Relaxed point defects in Ge8Se7S (P-1)

Each is one defect in a periodic cell, named by the atoms that it adds and removes. Nearby atoms may have rearranged, and its site needn't be the most stable one. Unless it was free, the lattice is the bulk crystal's, which may come from another functional.

Al in place of one Ge atom (AlGe47S6Se42, charge -1), relaxed in r2SCAN+rVV10:
96
Lattice="-0.8652 -5.871 10.9001 -1.4199 9.7023 10.9133 -12.9296 -7.7622 0.0018" pbc="T T T"
Ge -4.401 -1.941 1.211
Ge -10.853 -5.797 1.327
Ge -7.549 -3.839 1.255
Ge -1.064 0.058 1.312
Se -4.074 -2.477 3.73
Se -10.492 -6.334 3.817
Se -7.241 -4.391 3.768
Se -0.795 -0.512 3.81
Ge -0.569 2.854 4.015
Ge -1.585 -2.943 4.061
Ge -10.34 -2.798 4.093
Ge -3.814 0.926 4.117
Ge -6.755 -0.735 5.089
Ge -12.273 -10.686 6.776
Ge -9.082 -8.683 6.835
Ge -5.814 -6.782 6.76
Ge -11.323 -4.862 6.775
Ge -2.572 -4.85 6.764
Ge -8.148 -2.995 6.81
Ge -1.653 1.027 6.766
Al -4.914 -1.012 6.931
Se -2.474 -1.377 7.004
Se -12.102 -7.283 7.055
Se -8.867 -5.399 7.129
Se -5.647 -3.416 7.093
Se -11.256 -1.424 7.07
Se -7.997 0.527 7.066
Se -4.748 2.444 7.076
Se -1.527 4.423 7.067
S -9.361 -8.298 9.226
S -14.04 -0.412 9.21
S -5.248 -0.431 9.184
Se -12.59 -10.188 9.273
Se -6.043 -6.372 9.269
Se -2.853 -4.35 9.279
Se -11.66 -4.348 9.281
Se -8.427 -2.456 9.316
Se -10.783 1.461 9.251
Se -1.976 1.469 9.269
Se -7.554 3.441 9.289
Se -4.317 5.381 9.293
Ge -2.154 -1.903 9.52
Ge -11.732 -7.791 9.567
Ge -5.361 -3.914 9.576
Ge -10.924 -1.925 9.575
Ge -7.599 -0.073 9.626
Ge -4.493 1.879 9.574
Ge -1.226 3.913 9.564
Ge -8.544 -6.066 9.765
Ge -14.011 -7.824 12.18
Ge -4.268 -2.056 12.24
Ge -13.084 -2.037 12.237
Ge -9.833 -0.074 12.233
Ge -6.607 1.959 12.233
Ge -10.732 -5.86 12.333
Ge -3.471 3.81 12.259
Se -7.704 -7.33 12.449
Se -13.291 -5.381 12.422
Ge -7.58 -4.085 12.351
Se -10.92 -9.243 12.479
Se -4.448 -5.391 12.487
S -1.178 -3.508 12.543
Se -6.769 -1.606 12.505
Se -12.341 0.406 12.485
Se -3.585 0.406 12.468
Se -9.124 2.374 12.486
S -5.872 4.261 12.538
Se -2.644 6.241 12.49
S -9.941 -3.547 12.569
Se -13.723 -8.327 14.68
Se -12.737 -2.568 14.718
Se -3.919 -2.509 14.725
Se -9.556 -0.593 14.716
Se -6.35 1.399 14.727
Se -3.11 3.336 14.726
Se -10.606 -6.252 14.783
Ge -13.453 -5.026 14.931
Se -7.131 -4.381 14.882
Ge -10.251 -3.077 14.92
Ge -6.181 4.768 14.898
Ge -7.067 -1.04 14.994
Ge -12.645 0.933 14.982
Ge -3.845 0.925 14.982
Ge -9.404 2.903 14.985
Ge -11.385 -4.886 17.63
Ge -14.621 -6.764 17.739
Ge -8.092 -2.886 17.69
Ge -4.88 -0.984 17.696
Se -4.722 2.422 17.939
Se -14.427 -3.415 17.952
Se -11.208 -1.444 17.971
Se -8.005 0.501 17.964
Ge -14.16 -3.988 20.454
Ge -10.929 -1.964 20.474
Ge -7.68 0.012 20.469
Ge -4.362 1.926 20.451

Al in place of one Ge atom (AlGe47S6Se42, charge +1), relaxed in r2SCAN+rVV10:
96
Lattice="-0.8652 -5.871 10.9001 -1.4199 9.7023 10.9133 -12.9296 -7.7622 0.0018" pbc="T T T"
Ge -10.869 -5.844 1.317
Ge -7.547 -3.944 1.287
Ge -4.289 -1.977 1.268
Ge -1.033 0.065 1.302
Se -10.496 -6.34 3.819
Se -7.224 -4.414 3.791
Se -4.024 -2.474 3.761
Se -0.798 -0.509 3.799
Ge -7.06 -1.055 4.021
Ge -3.845 0.894 4.035
Ge -0.591 2.83 4.033
Ge -10.305 -2.969 4.054
Ge -12.292 -10.684 6.764
Ge -9.091 -8.677 6.839
Ge -11.405 -4.842 6.762
Ge -1.757 1.136 6.846
Ge -8.267 -2.84 6.861
Se -12.196 -7.259 7.04
Se -8.899 -5.31 7.037
Se -5.746 -3.151 7.04
Se -2.752 -1.21 7.002
Se -11.233 -1.446 7.072
Se -7.631 0.324 7.12
Se -4.725 2.302 7.133
Se -1.517 4.421 7.085
Al -5.129 -0.849 7.443
Se -12.655 -10.15 9.243
S -9.399 -8.19 9.196
Se -6.107 -6.282 9.244
Se -2.894 -4.317 9.24
S -14.01 -0.441 9.232
Se -10.701 1.416 9.22
Se -11.675 -4.346 9.292
Se -7.549 3.403 9.283
Se -4.305 5.322 9.296
Se -8.473 -2.426 9.38
Se -1.979 1.506 9.365
Ge -11.791 -7.749 9.529
Ge -8.645 -5.893 9.529
Ge -2.209 -1.878 9.511
Ge -5.391 -3.862 9.553
Ge -10.97 -1.918 9.606
S -5.261 -0.356 9.614
Ge -1.225 3.945 9.6
Ge -7.694 -0.002 9.735
Ge -4.473 1.994 9.711
Ge -13.961 -7.834 12.243
Ge -10.71 -5.802 12.239
Ge -7.607 -3.933 12.233
Ge -13.074 -2.009 12.232
Ge -9.842 -0.05 12.245
Ge -4.278 -2.009 12.263
Ge -6.591 1.972 12.28
Ge -3.461 3.829 12.269
Se -7.665 -7.373 12.426
Se -4.42 -5.396 12.445
Se -10.91 -9.298 12.45
Se -13.224 -5.391 12.523
Se -6.786 -1.52 12.539
Se -12.342 0.432 12.481
Se -9.11 2.392 12.505
Se -2.647 6.251 12.482
S -9.987 -3.497 12.57
S -1.182 -3.505 12.552
Se -3.53 0.421 12.56
S -5.846 4.27 12.576
Se -13.663 -8.354 14.723
Se -10.417 -6.402 14.737
Se -7.217 -4.47 14.716
Se -12.768 -2.499 14.73
Se -3.971 -2.541 14.745
Se -9.576 -0.56 14.738
Se -6.333 1.404 14.772
Se -3.09 3.343 14.773
Ge -10.265 -3.02 14.939
Ge -6.145 4.787 14.932
Ge -13.515 -4.917 15.009
Ge -7.087 -1.033 15.028
Ge -12.656 0.93 14.987
Ge -9.416 2.869 14.998
Ge -2.957 6.768 14.966
Ge -3.837 0.909 15.051
Ge -11.202 -5.008 17.632
Ge -8.042 -3.039 17.693
Ge -4.86 -1.061 17.694
Ge -7.208 2.9 17.673
Ge -3.964 4.81 17.652
Ge -14.616 -6.751 17.757
Se -14.399 -3.438 17.956
Se -11.229 -1.427 17.974
Se -8.005 0.502 17.985
Se -4.704 2.377 17.97
Ge -14.106 -4.025 20.456
Ge -10.916 -1.999 20.455
Ge -7.669 -0.038 20.479
Ge -4.339 1.877 20.477

Al in place of one Ge atom (AlGe47S6Se42, atomic moments summing to 0.5 μB), relaxed in r2SCAN+rVV10:
96
Lattice="-0.8652 -5.871 10.9001 -1.4199 9.7023 10.9133 -12.9296 -7.7622 0.0018" pbc="T T T"
Ge -10.867 -5.845 1.331
Ge -7.542 -3.928 1.313
Ge -4.289 -1.988 1.306
Ge -1.05 0.049 1.334
Se -10.494 -6.346 3.83
Se -7.226 -4.428 3.807
Se -4.01 -2.504 3.799
Se -0.786 -0.523 3.832
Ge -0.601 2.826 4.043
Ge -10.316 -2.952 4.082
Ge -7.064 -1.014 4.123
Ge -3.881 0.893 4.122
Ge -12.276 -10.673 6.801
Ge -5.805 -6.788 6.791
Ge -2.57 -4.858 6.783
Ge -11.388 -4.826 6.797
Ge -8.189 -2.867 6.824
Ge -1.686 1.041 6.821
Ge -9.071 -8.681 6.856
Se -12.124 -7.261 7.062
Se -8.891 -5.316 7.052
Se -5.691 -3.283 7.055
Se -11.253 -1.411 7.088
Se -2.497 -1.36 7.055
Al -4.929 -0.936 7.074
Se -7.943 0.468 7.071
Se -4.745 2.399 7.069
Se -1.527 4.421 7.091
S -9.369 -8.194 9.225
S -14.037 -0.413 9.241
Se -12.577 -10.181 9.295
Se -6.108 -6.301 9.283
Se -11.674 -4.342 9.308
Se -2.882 -4.343 9.285
Se -8.45 -2.403 9.327
S -5.263 -0.384 9.3
Se -10.78 1.472 9.295
Se -1.982 1.479 9.321
Se -7.544 3.427 9.306
Se -4.312 5.358 9.308
Ge -8.631 -5.89 9.55
Ge -11.752 -7.761 9.557
Ge -5.385 -3.861 9.557
Ge -10.947 -1.908 9.587
Ge -2.143 -1.909 9.557
Ge -7.656 0.027 9.59
Ge -4.5 1.921 9.589
Ge -1.243 3.916 9.591
Ge -13.964 -7.841 12.236
Ge -7.595 -3.951 12.236
Ge -13.077 -2.009 12.232
Ge -4.275 -2.038 12.25
Ge -9.843 -0.057 12.235
Ge -10.7 -5.82 12.259
Ge -6.588 1.965 12.254
Ge -3.474 3.833 12.251
Se -10.908 -9.296 12.479
Se -7.654 -7.375 12.501
Se -13.223 -5.4 12.513
Se -4.432 -5.42 12.506
Se -6.776 -1.53 12.5
Se -12.346 0.428 12.501
Se -3.539 0.399 12.515
Se -9.107 2.383 12.508
Se -2.646 6.253 12.492
S -9.974 -3.51 12.578
S -1.183 -3.514 12.566
S -5.856 4.271 12.577
Se -13.679 -8.353 14.725
Se -7.23 -4.448 14.736
Se -12.77 -2.511 14.73
Se -3.967 -2.537 14.744
Se -9.558 -0.575 14.729
Se -3.105 3.34 14.748
Se -10.443 -6.388 14.76
Se -6.331 1.392 14.751
Ge -10.271 -3.027 14.946
Ge -6.148 4.754 14.948
Ge -13.536 -4.93 15.005
Ge -7.066 -1.046 14.993
Ge -12.643 0.922 15.007
Ge -3.836 0.902 15.016
Ge -9.416 2.858 15.003
Ge -2.937 6.74 14.987
Ge -11.326 -4.879 17.696
Ge -8.101 -2.959 17.703
Ge -4.884 -1.012 17.706
Ge -14.619 -6.758 17.767
Se -14.426 -3.411 17.964
Se -11.205 -1.43 17.991
Se -7.993 0.5 17.991
Se -4.725 2.41 17.971
Ge -14.167 -3.981 20.466
Ge -10.917 -1.96 20.484
Ge -7.672 -0.009 20.488
Ge -4.355 1.91 20.472

Al in place of one Ge atom (AlGe47S6Se42, charge +1), relaxed in HSE06:
96
Lattice="-0.8652 -5.871 10.9001 -1.4199 9.7023 10.9133 -12.9296 -7.7622 0.0018" pbc="T T T"
Ge -10.873 -5.84 1.326
Ge -7.557 -3.936 1.297
Ge -4.298 -1.965 1.264
Ge -1.041 0.072 1.312
Se -4.035 -2.475 3.745
Se -10.505 -6.339 3.821
Se -7.235 -4.414 3.789
Se -0.805 -0.511 3.795
Ge -7.076 -1.048 4.02
Ge -3.855 0.907 4.033
Ge -0.6 2.83 4.033
Ge -10.319 -2.968 4.055
Ge -12.271 -10.687 6.765
Ge -9.082 -8.679 6.84
Ge -11.398 -4.846 6.766
Ge -1.755 1.134 6.841
Ge -8.259 -2.844 6.859
Se -12.193 -7.257 7.042
Se -8.894 -5.308 7.043
Se -2.755 -1.208 7.011
Se -5.744 -3.172 7.059
Se -11.228 -1.452 7.075
Se -7.596 0.318 7.12
Se -4.707 2.33 7.141
Se -1.506 4.421 7.094
Al -5.126 -0.885 7.474
Se -12.65 -10.153 9.236
S -9.396 -8.19 9.189
Se -6.104 -6.297 9.248
Se -2.888 -4.321 9.236
S -14.011 -0.438 9.22
Se -10.689 1.406 9.217
Se -11.671 -4.352 9.286
Se -7.536 3.392 9.281
Se -4.298 5.327 9.296
Se -8.464 -2.426 9.373
Se -1.978 1.502 9.355
Ge -11.784 -7.755 9.524
Ge -8.639 -5.899 9.53
Ge -2.201 -1.882 9.509
Ge -5.385 -3.883 9.565
Ge -10.957 -1.926 9.601
S -5.259 -0.351 9.628
Ge -1.221 3.933 9.602
Ge -7.689 -0.003 9.715
Ge -4.465 1.994 9.699
Ge -13.97 -7.817 12.239
Ge -10.716 -5.797 12.248
Ge -7.614 -3.926 12.237
Ge -13.083 -1.997 12.237
Ge -9.852 -0.04 12.244
Ge -4.287 -1.999 12.269
Ge -6.597 1.976 12.283
Ge -3.463 3.835 12.275
Se -7.671 -7.369 12.431
Se -4.426 -5.392 12.448
Se -10.917 -9.297 12.459
Se -13.23 -5.382 12.525
Se -6.793 -1.515 12.532
Se -12.348 0.44 12.489
Se -9.114 2.395 12.509
Se -2.652 6.254 12.484
S -9.99 -3.498 12.574
S -1.184 -3.506 12.564
Se -3.535 0.431 12.559
S -5.846 4.266 12.581
Se -13.672 -8.357 14.713
Se -10.43 -6.403 14.737
Se -7.226 -4.469 14.711
Se -12.776 -2.495 14.725
Se -3.975 -2.535 14.744
Se -9.584 -0.559 14.728
Se -6.339 1.402 14.765
Se -3.096 3.341 14.77
Ge -10.274 -3.014 14.934
Ge -6.158 4.789 14.926
Ge -13.524 -4.908 15.007
Ge -7.099 -1.03 15.016
Ge -12.665 0.936 14.988
Ge -3.846 0.912 15.047
Ge -9.428 2.874 14.998
Ge -2.973 6.77 14.96
Ge -11.191 -5.019 17.641
Ge -8.022 -3.043 17.698
Ge -4.846 -1.051 17.702
Ge -7.202 2.89 17.677
Ge -3.954 4.805 17.656
Ge -14.608 -6.756 17.755
Se -14.39 -3.435 17.951
Se -11.213 -1.426 17.981
Se -7.999 0.497 17.982
Se -4.699 2.379 17.965
Ge -14.097 -4.034 20.44
Ge -10.9 -2.014 20.453
Ge -7.66 -0.047 20.465
Ge -4.336 1.879 20.464

Al in place of one Ge atom (AlGe47S6Se42, atomic moments summing to 0.5 μB), relaxed in HSE06:
96
Lattice="-0.8652 -5.871 10.9001 -1.4199 9.7023 10.9133 -12.9296 -7.7622 0.0018" pbc="T T T"
Ge -10.873 -5.835 1.337
Ge -7.545 -3.913 1.321
Ge -4.303 -1.969 1.309
Ge -1.06 0.058 1.343
Se -10.5 -6.35 3.825
Se -7.237 -4.432 3.805
Se -4.012 -2.505 3.791
Se -0.795 -0.53 3.828
Ge -0.609 2.828 4.043
Ge -10.327 -2.95 4.08
Ge -7.067 -1.014 4.133
Ge -3.887 0.893 4.129
Ge -12.261 -10.673 6.804
Ge -5.792 -6.793 6.794
Ge -2.564 -4.859 6.781
Ge -11.376 -4.829 6.798
Ge -8.177 -2.857 6.824
Ge -1.686 1.04 6.82
Ge -9.066 -8.68 6.858
Se -12.124 -7.256 7.066
Se -8.878 -5.304 7.058
Se -5.684 -3.292 7.064
Se -11.249 -1.409 7.089
Se -2.488 -1.362 7.057
Al -4.92 -0.947 7.068
Se -7.939 0.485 7.076
Se -4.743 2.405 7.072
Se -1.525 4.426 7.102
S -9.365 -8.201 9.22
S -14.04 -0.414 9.232
Se -12.568 -10.186 9.296
Se -6.107 -6.313 9.283
Se -11.669 -4.35 9.305
Se -2.877 -4.349 9.28
Se -8.445 -2.415 9.327
S -5.262 -0.38 9.287
Se -10.774 1.462 9.297
Se -1.975 1.468 9.32
Se -7.542 3.411 9.301
Se -4.3 5.355 9.31
Ge -8.628 -5.902 9.544
Ge -2.132 -1.918 9.548
Ge -11.744 -7.769 9.552
Ge -5.379 -3.877 9.557
Ge -10.939 -1.917 9.578
Ge -7.655 0.014 9.579
Ge -4.489 1.918 9.578
Ge -1.236 3.9 9.591
Ge -13.972 -7.826 12.234
Ge -7.601 -3.937 12.249
Ge -13.09 -1.999 12.241
Ge -9.85 -0.044 12.231
Ge -10.714 -5.81 12.268
Ge -4.283 -2.019 12.261
Ge -6.596 1.974 12.261
Ge -3.472 3.84 12.255
Se -10.91 -9.29 12.483
Se -7.665 -7.357 12.509
Se -13.235 -5.391 12.508
Se -4.441 -5.407 12.513
Se -6.781 -1.521 12.498
Se -12.349 0.434 12.507
Se -3.543 0.417 12.512
Se -9.114 2.391 12.51
Se -2.657 6.26 12.492
S -9.979 -3.509 12.584
S -1.185 -3.514 12.575
S -5.851 4.271 12.581
Se -13.684 -8.359 14.716
Se -7.233 -4.455 14.735
Se -12.767 -2.512 14.726
Se -3.975 -2.547 14.743
Se -9.567 -0.581 14.716
Se -6.336 1.387 14.747
Se -3.112 3.33 14.742
Se -10.44 -6.393 14.754
Ge -10.272 -3.03 14.948
Ge -6.159 4.758 14.94
Ge -13.539 -4.927 15
Ge -7.076 -1.048 14.99
Ge -12.655 0.923 15.007
Ge -3.843 0.896 15.016
Ge -9.424 2.858 15.004
Ge -2.946 6.737 14.985
Ge -11.317 -4.882 17.7
Ge -8.092 -2.953 17.697
Ge -4.88 -1.013 17.712
Ge -14.611 -6.76 17.768
Se -14.422 -3.406 17.968
Se -11.194 -1.426 18.001
Se -7.99 0.505 17.994
Se -4.714 2.414 17.974
Ge -14.159 -3.99 20.459
Ge -10.91 -1.977 20.485
Ge -7.659 -0.027 20.476
Ge -4.354 1.905 20.467

Al in place of one Ge atom (AlGe47S6Se42, charge -1), relaxed in HSE06:
96
Lattice="-0.8652 -5.871 10.9001 -1.4199 9.7023 10.9133 -12.9296 -7.7622 0.0018" pbc="T T T"
Ge -4.404 -1.931 1.213
Ge -10.855 -5.79 1.334
Ge -7.555 -3.835 1.259
Ge -1.074 0.067 1.319
Se -4.074 -2.482 3.727
Se -10.501 -6.335 3.816
Se -7.246 -4.398 3.764
Se -0.801 -0.517 3.805
Ge -0.577 2.864 4.013
Ge -7.995 -6.796 4.069
Ge -1.595 -2.944 4.056
Ge -10.354 -2.791 4.079
Ge -3.811 0.94 4.114
Ge -6.766 -0.727 5.103
Ge -12.259 -10.688 6.778
Ge -9.072 -8.685 6.843
Ge -5.805 -6.791 6.768
Ge -11.308 -4.869 6.776
Ge -2.563 -4.86 6.763
Ge -8.136 -2.999 6.826
Ge -1.649 1.024 6.771
Al -4.915 -1.006 6.932
Se -2.474 -1.378 7.001
Se -12.096 -7.284 7.057
Se -8.855 -5.401 7.135
Se -5.638 -3.414 7.101
Se -11.252 -1.428 7.067
Se -7.988 0.538 7.068
Se -4.733 2.451 7.075
Se -1.521 4.421 7.077
S -9.361 -8.3 9.226
S -14.039 -0.413 9.204
S -5.242 -0.425 9.183
Se -10.763 1.448 9.236
Se -12.584 -10.192 9.268
Se -6.04 -6.387 9.276
Se -11.662 -4.352 9.275
Se -2.849 -4.361 9.273
Se -8.418 -2.45 9.32
Se -1.977 1.461 9.268
Se -7.546 3.425 9.279
Se -4.308 5.378 9.287
Ge -2.146 -1.917 9.507
Ge -11.731 -7.796 9.56
Ge -5.354 -3.934 9.58
Ge -10.916 -1.934 9.565
Ge -7.589 -0.072 9.609
Ge -4.491 1.878 9.565
Ge -1.222 3.898 9.569
Ge -8.542 -6.07 9.751
Ge -14.02 -7.809 12.182
Ge -13.09 -2.027 12.241
Ge -4.279 -2.042 12.243
Ge -9.842 -0.061 12.23
Ge -6.615 1.97 12.243
Ge -10.748 -5.858 12.344
Ge -3.479 3.818 12.261
Se -7.703 -7.329 12.432
Se -13.303 -5.371 12.422
Ge -7.585 -4.08 12.368
Se -10.925 -9.239 12.478
Se -4.455 -5.38 12.491
Se -6.779 -1.608 12.514
Se -12.347 0.413 12.488
Se -3.593 0.417 12.469
Se -9.131 2.378 12.491
S -5.875 4.263 12.546
Se -2.645 6.241 12.493
S -9.94 -3.554 12.587
S -1.177 -3.509 12.551
Se -13.734 -8.326 14.672
Se -12.747 -2.566 14.714
Se -3.925 -2.504 14.719
Se -9.564 -0.599 14.706
Se -6.358 1.398 14.726
Se -3.116 3.338 14.724
Se -10.631 -6.251 14.785
Ge -13.473 -5.016 14.927
Se -7.125 -4.371 14.899
Ge -10.262 -3.071 14.925
Ge -6.185 4.772 14.899
Ge -7.076 -1.038 14.99
Ge -12.655 0.937 14.978
Ge -3.856 0.929 14.976
Ge -11.386 -4.896 17.618
Ge -14.613 -6.769 17.743
Ge -8.07 -2.877 17.682
Ge -4.869 -0.982 17.698
Se -4.718 2.417 17.944
Se -14.419 -3.414 17.951
Se -11.197 -1.44 17.982
Se -7.996 0.497 17.972
Ge -14.143 -3.998 20.441
Ge -4.359 1.921 20.448
Ge -10.918 -1.983 20.473
Ge -7.668 -0.004 20.464

V in place of one Ge atom (Ge47S6Se42V, charge +3), relaxed in r2SCAN+rVV10:
96
Lattice="-0.8652 -5.871 10.9001 -1.4199 9.7023 10.9133 -12.9296 -7.7622 0.0018" pbc="T T T"
Ge -10.862 -5.853 1.318
Ge -7.542 -3.958 1.296
Ge -4.29 -1.998 1.254
Ge -1.032 0.055 1.291
Se -10.495 -6.359 3.814
Se -7.217 -4.398 3.812
Se -4.007 -2.472 3.759
Se -0.794 -0.549 3.783
Ge -7.044 -1.084 3.989
Ge -3.831 0.829 3.993
Ge -0.578 2.8 4.037
Ge -10.301 -2.974 4.054
Ge -9.083 -8.667 6.844
Ge -11.389 -4.82 6.755
Ge -8.301 -2.769 6.906
Ge -1.721 1.212 6.907
Se -12.194 -7.237 7.039
Se -8.877 -5.247 7.04
Se -5.739 -2.769 7.093
Se -11.245 -1.433 7.068
Se -2.918 -1.047 7.051
Se -7.694 0.277 7.119
Se -1.495 4.405 7.069
Se -4.703 2.121 7.183
V -5.249 -0.407 7.439
Se -12.672 -10.139 9.221
S -9.384 -8.18 9.196
Se -6.09 -6.221 9.191
Se -2.907 -4.278 9.167
S -13.991 -0.476 9.239
Se -10.706 1.418 9.223
Se -4.286 5.271 9.225
Se -11.685 -4.324 9.286
Se -7.516 3.366 9.28
Se -8.528 -2.43 9.419
Se -1.916 1.534 9.433
Ge -11.773 -7.747 9.535
Ge -8.63 -5.881 9.538
Ge -5.367 -3.818 9.512
Ge -2.211 -1.869 9.479
Ge -11.032 -1.898 9.619
S -5.271 -0.362 9.587
Ge -1.213 4 9.612
Ge -7.812 -0.042 9.71
Ge -4.365 2.006 9.782
Ge -10.707 -5.812 12.245
Ge -13.051 -2.057 12.238
Ge -9.82 -0.026 12.242
Ge -13.956 -7.868 12.252
Ge -7.595 -3.961 12.25
Ge -4.269 -2.073 12.311
Ge -6.589 1.958 12.326
Ge -3.492 3.781 12.296
Se -7.658 -7.382 12.396
Se -4.423 -5.406 12.401
Se -2.645 6.188 12.446
Se -10.905 -9.313 12.455
Se -13.231 -5.419 12.54
Se -6.767 -1.547 12.547
Se -12.328 0.398 12.456
Se -9.098 2.405 12.527
S -9.976 -3.503 12.581
S -1.179 -3.524 12.556
Se -3.537 0.369 12.568
S -5.846 4.259 12.601
Se -13.665 -8.378 14.725
Se -10.41 -6.413 14.736
Se -7.201 -4.497 14.721
Se -12.76 -2.523 14.742
Se -9.572 -0.562 14.711
Se -3.964 -2.587 14.777
Se -6.336 1.38 14.807
Se -3.082 3.292 14.782
Ge -10.251 -3.022 14.938
Ge -2.949 6.734 14.928
Ge -13.493 -4.944 15.016
Ge -7.099 -1.06 15.025
Ge -12.645 0.907 14.967
Ge -9.415 2.883 15.025
Ge -6.148 4.803 14.952
Ge -3.849 0.863 15.051
Ge -11.395 -4.954 17.603
Ge -4.785 -1.019 17.609
Ge -7.177 2.877 17.625
Ge -3.925 4.751 17.577
Ge -8.022 -3.084 17.724
Ge -13.689 -1.004 17.655
Ge -14.621 -6.745 17.754
Se -14.366 -3.466 17.982
Se -11.203 -1.424 17.983
Se -8 0.494 17.989
Se -4.68 2.337 17.979
Ge -14.11 -4.05 20.516
Ge -10.891 -2 20.467
Ge -7.64 -0.061 20.47
Ge -4.314 1.824 20.506

V in place of one Ge atom (Ge47S6Se42V, charge +1, atomic moments summing to 1.8 μB), loosely relaxed in r2SCAN+rVV10:
96
Lattice="-0.8652 -5.871 10.9001 -1.4199 9.7023 10.9133 -12.9296 -7.7622 0.0018" pbc="T T T"
Ge -10.867 -5.856 1.33
Ge -7.544 -3.948 1.302
Ge -4.289 -1.991 1.265
Ge -1.038 0.05 1.314
Se -10.497 -6.354 3.832
Se -7.223 -4.409 3.809
Se -4.016 -2.486 3.758
Se -0.8 -0.535 3.809
Ge -7.065 -1.043 4.033
Ge -3.864 0.863 4.04
Ge -0.579 2.804 4.048
Ge -10.31 -2.973 4.071
Ge -12.296 -10.673 6.784
Ge -5.78 -6.781 6.759
Ge -11.377 -4.841 6.776
Ge -8.228 -2.802 6.843
Ge -1.698 1.082 6.846
Ge -9.081 -8.663 6.853
Se -8.87 -5.285 7.046
Se -5.701 -2.981 7.036
Se -12.137 -7.268 7.058
Se -11.238 -1.438 7.078
Se -2.69 -1.229 7.061
Se -4.752 2.202 7.137
Se -1.495 4.405 7.082
V -5.144 -0.51 7.214
Se -7.799 0.394 7.164
S -9.361 -8.184 9.212
Se -6.089 -6.214 9.231
Se -2.904 -4.301 9.249
S -14.01 -0.451 9.23
Se -4.297 5.287 9.249
Se -12.63 -10.16 9.264
Se -11.672 -4.345 9.302
Se -10.735 1.44 9.253
Se -7.546 3.426 9.298
Se -8.477 -2.421 9.369
Se -1.948 1.49 9.371
Ge -11.753 -7.76 9.548
Ge -8.623 -5.872 9.534
Ge -5.382 -3.773 9.471
Ge -2.189 -1.869 9.508
S -5.265 -0.417 9.481
Ge -10.976 -1.912 9.6
Ge -1.224 3.942 9.604
Ge -4.439 1.884 9.702
Ge -7.679 -0.027 9.754
Ge -13.958 -7.855 12.246
Ge -10.709 -5.809 12.248
Ge -7.608 -3.944 12.219
Ge -13.071 -2.034 12.24
Ge -9.845 -0.046 12.244
Ge -4.264 -2.062 12.286
Ge -6.6 1.965 12.282
Ge -3.477 3.798 12.274
Se -7.661 -7.377 12.441
Se -10.907 -9.309 12.466
Se -13.229 -5.406 12.528
Se -4.427 -5.409 12.459
Se -6.771 -1.534 12.518
Se -12.35 0.416 12.486
Se -9.112 2.396 12.521
Se -2.651 6.216 12.472
S -9.985 -3.501 12.572
S -1.182 -3.523 12.564
Se -3.537 0.378 12.552
S -5.85 4.263 12.579
Se -13.671 -8.37 14.731
Se -7.227 -4.464 14.707
Se -12.77 -2.515 14.74
Se -9.567 -0.568 14.734
Se -10.422 -6.403 14.752
Se -3.966 -2.579 14.778
Se -6.339 1.391 14.77
Se -3.101 3.318 14.769
Ge -10.264 -3.026 14.942
Ge -6.148 4.779 14.941
Ge -13.522 -4.936 15.012
Ge -7.084 -1.053 15.007
Ge -12.654 0.91 14.994
Ge -3.848 0.89 15.041
Ge -9.416 2.871 15.02
Ge -2.959 6.739 14.964
Ge -4.814 -1.091 17.647
Ge -11.271 -4.961 17.657
Ge -8.077 -3.02 17.726
Ge -3.98 4.829 17.672
Ge -14.609 -6.752 17.754
Se -14.418 -3.428 17.969
Se -11.224 -1.416 17.983
Se -7.993 0.523 17.985
Se -4.702 2.383 17.968
Ge -14.13 -4.02 20.473
Ge -10.923 -1.972 20.466
Ge -7.647 -0.021 20.468
Ge -4.335 1.843 20.471
